Relaxed structures: SrCaAg2

One point defect at a time was put into SrCaAg2: Sr vacancy; Sr interstitial. The perfect cell has 32 atoms. Its lattice was held, and the atoms relaxed.

A neutral Sr vacancy in SrCaAg2 (Pmma), 32-atom cell, relaxed in r2SCAN:
{"group": "Fmm2", "cell": {"a": 9.406, "b": 17.1, "c": 23.265}, "sites": [["Ag", "4a", 0, 0, 0.3395], ["Ag", "4a", 0, 0, 0.845], ["Ag", "8b", 0.25, 0.25, 0.4077], ["Ag", "8c", 0, 0.1231, 0.0885], ["Ag", "8c", 0, 0.1255, 0.5902], ["Ag", "8c", 0, 0.2489, 0.3403], ["Ag", "8d", 0.2476, 0, 0.409], ["Ag", "16e", 0.2475, 0.1247, 0.6618], ["Ca", "8c", 0, 0.1243, 0.4408], ["Ca", "8c", 0, 0.125, 0.9421], ["Ca", "16e", 0.2446, 0.1234, 0.8068], ["Sr", "4a", 0, 0, 0.1988], ["Sr", "8b", 0.25, 0.25, 0.0515], ["Sr", "8c", 0, 0.2477, 0.1983], ["Sr", "8d", 0.2456, 0, 0.553]]}

A neutral Sr vacancy in SrCaAg2 (Pmma), 32-atom cell, relaxed in PBEsol:
{"group": "Fmm2", "cell": {"a": 9.3, "b": 16.828, "c": 22.952}, "sites": [["Ag", "4a", 0, 0, 0.3396], ["Ag", "4a", 0, 0, 0.8442], ["Ag", "8b", 0.25, 0.25, 0.4079], ["Ag", "8c", 0, 0.1229, 0.0886], ["Ag", "8c", 0, 0.1251, 0.5902], ["Ag", "8c", 0, 0.2483, 0.34], ["Ag", "8d", 0.2479, 0, 0.4093], ["Ag", "16e", 0.2472, 0.1241, 0.6619], ["Ca", "8c", 0, 0.1246, 0.4416], ["Ca", "8c", 0, 0.1251, 0.9424], ["Ca", "16e", 0.2444, 0.1233, 0.8062], ["Sr", "4a", 0, 0, 0.1986], ["Sr", "8b", 0.25, 0.25, 0.0521], ["Sr", "8c", 0, 0.2478, 0.198], ["Sr", "8d", 0.2459, 0, 0.553]]}

A neutral Sr interstitial in SrCaAg2 (Pmma), 32-atom cell, relaxed in r2SCAN:
33
Lattice="9.4061 0 0 4.703 -8.5499 0 -4.703 0 -11.6325" pbc="T T T"
Ag 5.879 -6.512 -10.823
Ag 1.176 -6.332 -10.774
Ag 5.879 -1.875 -10.84
Ag 1.176 -2.111 -10.696
Sr -1.57 -4.184 -10.13
Sr 3.922 -4.184 -10.13
Sr 3.496 -8.441 -9.813
Sr 8.262 -8.441 -9.813
Ca 1.176 -4.334 -8.628
Ca 5.879 -6.289 -7.302
Ca 5.879 -2.116 -7.287
Sr 1.176 -1.649 -7.181
Ca 1.176 -6.848 -7.028
Ag 3.54 -4.245 -6.711
Ag 8.218 -4.245 -6.711
Ag 3.514 -8.458 -6.379
Ag 8.243 -8.458 -6.379
Ag 1.176 -4.261 -5.167
Ag 5.879 -4.205 -4.985
Ag 5.879 -8.269 -4.81
Ag 5.879 -0.165 -4.781
Ca 3.51 -6.27 -4.199
Ca 8.248 -6.27 -4.199
Ca 3.505 -2.152 -4.206
Ca 8.252 -2.152 -4.206
Sr 10.582 -4.202 -1.823
Sr 10.582 -8.511 -1.672
Sr 5.879 -8.443 -1.702
Sr 5.879 -4.191 -1.651
Ag 3.526 -6.367 -0.871
Ag 8.232 -6.367 -0.871
Ag 3.528 -2.019 -0.859
Ag 8.23 -2.019 -0.859

A neutral Sr interstitial in SrCaAg2 (Pmma), 32-atom cell, relaxed in PBEsol:
33
Lattice="9.2996 0 0 4.6498 -8.4138 0 -4.6498 0 -11.476" pbc="T T T"
Ag 5.812 -6.42 -10.674
Ag 5.812 -1.839 -10.688
Ag 1.162 -6.244 -10.629
Ag 1.162 -2.065 -10.567
Sr -1.558 -4.121 -9.986
Sr 3.883 -4.121 -9.986
Sr 3.46 -8.313 -9.688
Sr 8.164 -8.313 -9.688
Ca 1.162 -4.249 -8.531
Ca 5.812 -6.198 -7.216
Ca 5.812 -2.075 -7.202
Sr 1.162 -1.623 -7.097
Ca 1.162 -6.725 -6.959
Ag 3.5 -4.179 -6.62
Ag 8.125 -4.179 -6.62
Ag 3.475 -8.32 -6.304
Ag 8.149 -8.32 -6.304
Ag 1.162 -4.187 -5.086
Ag 5.812 -4.14 -4.917
Ag 5.812 -8.131 -4.746
Ag 5.812 -0.162 -4.723
Ca 3.458 -6.173 -4.128
Ca 8.166 -6.173 -4.128
Ca 3.453 -2.114 -4.14
Ca 8.171 -2.114 -4.14
Sr 10.462 -4.135 -1.774
Sr 10.462 -8.382 -1.651
Sr 5.812 -8.305 -1.675
Sr 5.812 -4.127 -1.623
Ag 3.485 -6.269 -0.854
Ag 8.139 -6.269 -0.854
Ag 3.488 -1.989 -0.845
Ag 8.136 -1.989 -0.845
